Relaxed surfaces of InAlF6 (R-3)

Miller indices refer to the conventional cell with roughly a = 5.2 Å, c = 13.4 Å. A slab's termination, or an adsorbate's site, needn't be the most stable one. Unless it was free, the lattice is the bulk crystal's, which may come from another functional.

A (11-26) slab (7 Al, 42 F and 7 In atoms), relaxed in r2SCAN+rVV10:
56
Lattice="7.2785 0 0 -3.3657 7.8844 0 0 0 25.2229" pbc="T T F"
F 1.259 6.375 6.843
F 6.88 0.332 7.168
F 2.657 0.602 7.204
F 1.16 2.552 7.412
In 4.74 0.21 7.684
Al 1.077 0.825 7.937
F 4.993 2.178 8.031
F 3.95 4.572 8.032
F -1.994 7.23 8.889
F -0.901 4.142 8.968
Al 4.633 3.586 9.224
In 1.058 3.585 9.27
F 0.404 1.532 9.392
F 2.975 2.831 9.555
F 0.776 7.866 9.641
F 1.624 5.513 9.683
F 4.429 4.858 10.533
F 5.251 2.501 10.57
F 3.016 7.374 10.656
In -2.286 6.802 10.929
Al 1.347 6.769 10.972
F -0.325 6.149 11.162
F 0.825 3.269 11.316
F 1.759 0.814 11.435
F 4.431 0.187 12.165
F 1.966 5.691 12.257
F 3.045 2.782 12.479
Al 1.367 2.137 12.611
In 5.007 2.137 12.611
F -0.31 1.493 12.744
F -2.596 6.468 12.966
F -1.696 4.088 13.057
F 0.976 3.461 13.788
F 1.91 1.006 13.907
F -0.306 6.01 14.061
Al -1.978 5.39 14.251
In 1.655 5.357 14.294
F 3.632 4.785 14.567
F 4.762 1.773 14.652
F 2.218 7.301 14.69
F -2.255 6.646 15.54
F -1.407 4.293 15.582
F -0.241 1.444 15.668
F 2.331 2.743 15.83
In 1.677 0.689 15.953
Al 5.38 0.689 15.999
F 3.636 0.133 16.255
F 1.363 4.929 16.334
F 5.02 2.096 17.192
F 2.697 7.587 17.19
Al 1.657 3.449 17.286
In 5.274 4.064 17.539
F 1.575 1.722 17.811
F 0.078 3.672 18.019
F 3.134 3.943 18.055
F -1.889 5.784 18.38
